Relaxed surfaces of LaCaTa4N8 (Amm2)

Miller indices refer to the conventional cell with roughly a = 10.5 Å, b = 3.2 Å, c = 10.3 Å. A slab's termination, or an adsorbate's site, needn't be the most stable one. Unless it was free, the lattice is the bulk crystal's, which may come from another functional.

A (013) slab (4 Ca, 4 La, 32 N and 16 Ta atoms), relaxed in r2SCAN with the first 26 atoms held:
56
Lattice="6.9807 0 0 0 10.4864 0 0 0 24.1677" pbc="T T F"
N 0.069 5.243 10.188
N 2.65 3.771 10.42
N 2.65 6.715 10.42
Ta 0.61 3.412 10.681
Ta 0.61 7.075 10.681
N 5.536 2.613 10.93
N 5.536 7.873 10.93
Ta 3.462 1.947 11.16
Ta 3.462 8.539 11.16
N 1.413 1.524 11.413
N 1.413 8.963 11.413
N 3.902 0 11.561
La 6.397 0 11.714
Ca 2.555 5.243 12.454
N 4.939 5.243 12.505
N 0.539 3.771 12.737
N 0.539 6.715 12.737
Ta 5.48 3.412 12.998
Ta 5.48 7.075 12.998
N 3.426 2.613 13.247
N 3.426 7.873 13.247
Ta 1.351 1.947 13.476
Ta 1.351 8.539 13.476
N 6.283 1.524 13.73
N 6.283 8.963 13.73
N 1.791 0 13.877
N 2.214 5.243 7.805
Ca 6.775 5.243 7.83
N 4.748 3.627 8.131
N 4.748 6.86 8.131
Ta 2.722 3.456 8.504
Ta 2.722 7.03 8.504
N 0.683 2.666 8.713
N 0.683 7.821 8.713
N 6.034 0 8.905
Ta 5.512 2.021 8.978
Ta 5.512 8.465 8.978
La 1.601 0 9.136
N 3.493 1.532 9.13
N 3.493 8.954 9.13
Ca 4.72 5.243 10.143
La 4.202 0 14.079
N 5.451 3.747 15.012
Ca 0.383 5.243 14.99
N 5.451 6.739 15.012
Ta 3.391 3.282 15.167
Ta 3.391 7.204 15.167
N 2.825 5.243 15.266
Ta 6.246 1.918 15.63
N 1.227 2.497 15.575
N 1.227 7.99 15.575
Ta 6.246 8.569 15.63
N 4.101 1.657 16.035
N 4.101 8.829 16.035
N 6.61 0 16.267
La 2.001 0 16.443

A (013) slab (4 Ca, 4 La, 32 N and 16 Ta atoms), relaxed in r2SCAN with the first 28 atoms held:
56
Lattice="6.9807 0 0 0 10.4864 0 0 0 24.1677" pbc="T T F"
La 2.001 0 6.474
N 6.61 0 6.651
N 4.101 1.657 6.883
N 4.101 8.829 6.883
Ta 6.246 1.918 7.288
N 1.227 2.497 7.343
N 1.227 7.99 7.343
Ta 6.246 8.569 7.288
N 2.825 5.243 7.652
Ta 3.391 3.282 7.751
Ta 3.391 7.204 7.751
N 5.451 3.747 7.906
Ca 0.383 5.243 7.928
N 5.451 6.739 7.906
La 4.202 0 8.838
N 1.791 0 9.04
N 6.283 1.524 9.188
N 6.283 8.963 9.188
Ta 1.351 1.947 9.441
Ta 1.351 8.539 9.441
N 3.426 2.613 9.671
N 3.426 7.873 9.671
Ta 5.48 3.412 9.92
Ta 5.48 7.075 9.92
N 0.539 3.771 10.181
N 0.539 6.715 10.181
N 4.939 5.243 10.413
Ca 2.555 5.243 10.464
N 3.986 0 11.277
La 6.472 0 11.267
N 1.424 1.461 11.601
N 1.424 9.026 11.601
Ta 3.371 1.856 11.712
Ta 3.371 8.63 11.712
N 5.596 2.569 12.063
N 5.596 7.918 12.063
Ta 0.588 3.399 12.266
Ta 0.588 7.087 12.266
N 2.676 3.82 12.463
N 2.676 6.666 12.463
N 0.073 5.243 12.73
Ca 4.729 5.243 12.769
N 3.479 1.511 13.764
N 3.479 8.975 13.764
La 1.564 0 13.934
Ta 5.43 1.987 13.966
Ta 5.43 8.499 13.966
N 6.042 0 14.108
N 0.734 2.692 14.21
N 0.734 7.794 14.21
Ta 2.716 3.478 14.377
Ta 2.716 7.009 14.377
N 4.748 3.609 14.81
N 4.748 6.877 14.81
N 2.218 5.243 15.099
Ca 6.788 5.243 15.094

A (013) slab with H added as an adsorbate (4 Ca, 1 H, 4 La, 32 N and 16 Ta atoms), relaxed in r2SCAN with the first 28 atoms held:
57
Lattice="6.9807 0 0 0 10.4864 0 0 0 24.1677" pbc="T T F"
La 2.001 0 6.474
N 6.61 0 6.651
N 4.101 1.657 6.883
N 4.101 8.829 6.883
Ta 6.246 1.918 7.288
N 1.227 2.497 7.343
N 1.227 7.99 7.343
Ta 6.246 8.569 7.288
N 2.825 5.243 7.652
Ta 3.391 3.282 7.751
Ta 3.391 7.204 7.751
N 5.451 3.747 7.906
Ca 0.383 5.243 7.928
N 5.451 6.739 7.906
La 4.202 0 8.838
N 1.791 0 9.04
N 6.283 1.524 9.188
N 6.283 8.963 9.188
Ta 1.351 1.947 9.441
Ta 1.351 8.539 9.441
N 3.426 2.613 9.671
N 3.426 7.873 9.671
Ta 5.48 3.412 9.92
Ta 5.48 7.075 9.92
N 0.539 3.771 10.181
N 0.539 6.715 10.181
N 4.939 5.243 10.413
Ca 2.555 5.243 10.464
N 3.98 0.008 11.305
La 6.474 0.003 11.258
N 1.422 1.473 11.61
N 1.426 9.02 11.611
Ta 3.383 1.874 11.736
Ta 3.393 8.622 11.714
N 5.586 7.902 12.035
N 5.578 2.582 12.064
Ta 0.545 3.416 12.218
Ta 0.597 7.088 12.244
N 2.652 3.823 12.456
N 2.689 6.671 12.455
N 0.064 5.251 12.741
Ca 4.708 5.237 12.783
N 3.49 1.589 13.809
N 3.513 8.963 13.791
Ta 5.493 8.444 13.949
La 1.617 10.471 13.9
N 6.067 0.062 14
Ta 5.548 1.968 13.981
N 0.676 2.683 14.277
Ta 2.583 3.429 14.344
N 0.728 7.801 14.255
Ta 2.732 7.032 14.363
N 4.804 6.838 14.775
N 4.731 3.611 14.939
N 2.279 5.249 15.104
Ca 6.898 5.424 15.064
H 4.699 4.195 15.771

A (013) slab with H added as an adsorbate (4 Ca, 1 H, 4 La, 32 N and 16 Ta atoms), relaxed in r2SCAN with the first 28 atoms held:
57
Lattice="6.9807 0 0 0 10.4864 0 0 0 24.1677" pbc="T T F"
La 2.001 0 6.474
N 6.61 0 6.651
N 4.101 1.657 6.883
N 4.101 8.829 6.883
Ta 6.246 1.918 7.288
N 1.227 2.497 7.343
N 1.227 7.99 7.343
Ta 6.246 8.569 7.288
N 2.825 5.243 7.652
Ta 3.391 3.282 7.751
Ta 3.391 7.204 7.751
N 5.451 3.747 7.906
Ca 0.383 5.243 7.928
N 5.451 6.739 7.906
La 4.202 0 8.838
N 1.791 0 9.04
N 6.283 1.524 9.188
N 6.283 8.963 9.188
Ta 1.351 1.947 9.441
Ta 1.351 8.539 9.441
N 3.426 2.613 9.671
N 3.426 7.873 9.671
Ta 5.48 3.412 9.92
Ta 5.48 7.075 9.92
N 0.539 3.771 10.181
N 0.539 6.715 10.181
N 4.939 5.243 10.413
Ca 2.555 5.243 10.464
N 3.982 0 11.298
La 6.47 -0.001 11.261
N 1.422 1.472 11.6
N 1.422 9.013 11.601
Ta 3.38 1.855 11.711
Ta 3.38 8.629 11.712
N 5.582 2.586 12.04
N 5.58 7.899 12.039
Ta 0.558 3.405 12.244
Ta 0.557 7.081 12.245
N 2.682 3.815 12.471
N 2.683 6.671 12.47
N 0.087 5.242 12.777
Ca 4.711 5.244 12.782
N 3.467 1.527 13.786
N 3.466 8.959 13.786
La 1.559 -0.001 13.924
N 6.028 0 14.039
Ta 5.537 2.031 13.969
Ta 5.54 8.451 13.97
N 0.69 2.646 14.239
N 0.689 7.841 14.242
Ta 2.725 3.345 14.323
Ta 2.724 7.141 14.323
N 4.736 3.617 14.811
N 4.737 6.867 14.809
Ca 6.751 5.241 15.121
N 2.242 5.243 15.259
H 2.885 5.242 16.056

A (013) slab with H added as an adsorbate (4 Ca, 1 H, 4 La, 32 N and 16 Ta atoms), relaxed in r2SCAN with the first 28 atoms held:
57
Lattice="6.9807 0 0 0 10.4864 0 0 0 24.1677" pbc="T T F"
La 2.001 0 6.474
N 6.61 0 6.651
N 4.101 1.657 6.883
N 4.101 8.829 6.883
Ta 6.246 1.918 7.288
N 1.227 2.497 7.343
N 1.227 7.99 7.343
Ta 6.246 8.569 7.288
N 2.825 5.243 7.652
Ta 3.391 3.282 7.751
Ta 3.391 7.204 7.751
N 5.451 3.747 7.906
Ca 0.383 5.243 7.928
N 5.451 6.739 7.906
La 4.202 0 8.838
N 1.791 0 9.04
N 6.283 1.524 9.188
N 6.283 8.963 9.188
Ta 1.351 1.947 9.441
Ta 1.351 8.539 9.441
N 3.426 2.613 9.671
N 3.426 7.873 9.671
Ta 5.48 3.412 9.92
Ta 5.48 7.075 9.92
N 0.539 3.771 10.181
N 0.539 6.715 10.181
N 4.939 5.243 10.413
Ca 2.555 5.243 10.464
N 3.985 0.005 11.269
La 6.464 10.482 11.294
N 1.423 1.471 11.573
N 1.417 9.006 11.583
Ta 3.344 1.798 11.791
Ta 3.361 8.639 11.802
N 5.528 7.936 12.014
N 5.598 2.568 12.06
Ta 0.592 3.435 12.237
Ta 0.719 7.065 12.307
N 2.665 3.822 12.491
N 2.65 6.689 12.494
N 0.065 5.227 12.744
Ca 4.712 5.272 12.754
N 3.488 8.97 13.731
N 3.436 1.507 13.782
Ta 5.541 8.473 13.923
Ta 5.578 2.031 13.966
N 6.049 10.481 13.998
N 0.488 7.835 14.138
La 1.585 10.39 14.133
N 0.604 2.647 14.212
Ta 2.756 3.462 14.384
Ta 2.839 6.992 14.611
N 4.72 3.628 14.767
N 4.752 6.824 14.8
N 2.198 5.226 15.141
Ca 6.765 5.241 15.101
H 2.318 8.097 15.986

A (013) slab with S added as an adsorbate (4 Ca, 4 La, 32 N, 1 S and 16 Ta atoms), relaxed in r2SCAN with the first 28 atoms held:
57
Lattice="6.9807 0 0 0 10.4864 0 0 0 24.1677" pbc="T T F"
N 2.214 5.243 6.555
Ca 6.775 5.243 6.58
N 4.748 3.627 6.881
N 4.748 6.86 6.881
Ta 2.722 3.456 7.254
Ta 2.722 7.03 7.254
N 0.683 2.666 7.463
N 0.683 7.821 7.463
N 6.034 0 7.655
Ta 5.512 2.021 7.728
Ta 5.512 8.465 7.728
La 1.601 0 7.886
N 3.493 1.532 7.88
N 3.493 8.954 7.88
N 0.069 5.243 8.938
Ca 4.72 5.243 8.893
N 2.65 3.771 9.17
N 2.65 6.715 9.17
Ta 0.61 3.412 9.431
Ta 0.61 7.075 9.431
N 5.536 2.613 9.68
N 5.536 7.873 9.68
Ta 3.462 1.947 9.91
Ta 3.462 8.539 9.91
N 1.413 1.524 10.163
N 1.413 8.963 10.163
N 3.902 0 10.311
La 6.397 0 10.464
N 4.881 5.24 11.236
Ca 2.502 5.238 11.388
N 0.553 3.762 11.502
N 0.546 6.713 11.472
Ta 5.576 3.526 11.873
Ta 5.597 6.971 11.855
N 3.429 2.647 12.018
N 3.451 7.785 11.988
Ta 1.4 1.921 12.224
Ta 1.233 8.605 12.294
N 6.277 1.484 12.459
N 6.287 8.97 12.456
N 1.829 0.012 12.748
La 4.253 10.458 12.869
N 5.515 3.763 13.798
N 5.468 6.731 13.763
Ta 3.365 7.145 13.925
Ta 3.303 3.197 13.973
N 2.839 5.227 14.036
N 1.51 7.938 14.121
N 1.282 2.515 14.348
Ta 6.291 1.89 14.374
Ca 0.387 5.363 14.39
N 4.159 1.642 14.781
Ta 6.058 8.513 14.768
N 4.118 8.781 14.896
N 6.599 10.462 14.925
La 1.966 10.305 15.277
S 6.921 7.568 16.661

A (013) slab with S added as an adsorbate (4 Ca, 4 La, 32 N, 1 S and 16 Ta atoms), relaxed in r2SCAN with the first 28 atoms held:
57
Lattice="6.9807 0 0 0 10.4864 0 0 0 24.1677" pbc="T T F"
La 2.001 0 6.474
N 6.61 0 6.651
N 4.101 1.657 6.883
N 4.101 8.829 6.883
Ta 6.246 1.918 7.288
N 1.227 2.497 7.343
N 1.227 7.99 7.343
Ta 6.246 8.569 7.288
N 2.825 5.243 7.652
Ta 3.391 3.282 7.751
Ta 3.391 7.204 7.751
N 5.451 3.747 7.906
Ca 0.383 5.243 7.928
N 5.451 6.739 7.906
La 4.202 0 8.838
N 1.791 0 9.04
N 6.283 1.524 9.188
N 6.283 8.963 9.188
Ta 1.351 1.947 9.441
Ta 1.351 8.539 9.441
N 3.426 2.613 9.671
N 3.426 7.873 9.671
Ta 5.48 3.412 9.92
Ta 5.48 7.075 9.92
N 0.539 3.771 10.181
N 0.539 6.715 10.181
N 4.939 5.243 10.413
Ca 2.555 5.243 10.464
N 4.005 0.005 11.268
La 6.478 0.007 11.369
N 1.419 1.507 11.519
N 1.412 8.975 11.492
Ta 3.317 1.76 11.882
Ta 3.351 8.673 11.858
N 5.479 7.952 11.996
N 5.589 2.546 12.076
Ta 0.596 3.453 12.25
Ta 0.743 7.057 12.299
N 2.658 3.812 12.502
N 2.647 6.71 12.498
N 0.051 5.236 12.745
Ca 4.681 5.322 12.786
N 3.464 8.992 13.739
N 3.4 1.487 13.807
Ta 5.549 8.473 13.94
N 6.061 0.006 14.047
Ta 5.609 2.041 14
N 0.472 7.86 14.103
N 0.572 2.671 14.22
Ta 2.755 3.492 14.416
La 1.588 10.32 14.526
Ta 2.823 7.077 14.738
N 4.703 3.629 14.778
N 4.76 6.854 14.801
N 2.195 5.242 15.097
Ca 6.766 5.316 15.138
S 2.213 8.413 16.577

A (013) slab (4 Ca, 4 La, 32 N and 16 Ta atoms), relaxed in r2SCAN with the first 28 atoms held:
56
Lattice="6.9807 0 0 0 10.4864 0 0 0 24.1677" pbc="T T F"
N 2.214 5.243 6.555
Ca 6.775 5.243 6.58
N 4.748 3.627 6.881
N 4.748 6.86 6.881
Ta 2.722 3.456 7.254
Ta 2.722 7.03 7.254
N 0.683 2.666 7.463
N 0.683 7.821 7.463
N 6.034 0 7.655
Ta 5.512 2.021 7.728
Ta 5.512 8.465 7.728
La 1.601 0 7.886
N 3.493 1.532 7.88
N 3.493 8.954 7.88
N 0.069 5.243 8.938
Ca 4.72 5.243 8.893
N 2.65 3.771 9.17
N 2.65 6.715 9.17
Ta 0.61 3.412 9.431
Ta 0.61 7.075 9.431
N 5.536 2.613 9.68
N 5.536 7.873 9.68
Ta 3.462 1.947 9.91
Ta 3.462 8.539 9.91
N 1.413 1.524 10.163
N 1.413 8.963 10.163
N 3.902 0 10.311
La 6.397 0 10.464
N 4.882 5.243 11.246
Ca 2.52 5.242 11.337
N 0.548 3.778 11.538
N 0.548 6.708 11.539
Ta 5.533 3.489 11.833
Ta 5.531 6.998 11.832
N 3.424 2.654 11.996
N 3.424 7.831 11.996
Ta 1.403 1.942 12.221
Ta 1.403 8.542 12.22
N 6.273 1.474 12.47
N 6.273 9.012 12.47
N 1.829 0 12.741
La 4.23 0.001 12.831
N 5.501 3.75 13.776
N 5.499 6.736 13.776
Ta 3.32 3.247 13.948
Ca 0.418 5.245 13.901
Ta 3.322 7.238 13.948
N 2.858 5.242 14.032
N 1.27 2.525 14.346
N 1.269 7.961 14.345
Ta 6.277 1.898 14.371
Ta 6.276 8.588 14.37
N 4.142 1.665 14.789
N 4.142 8.821 14.788
N 6.652 0 15.036
La 2.045 10.485 15.219
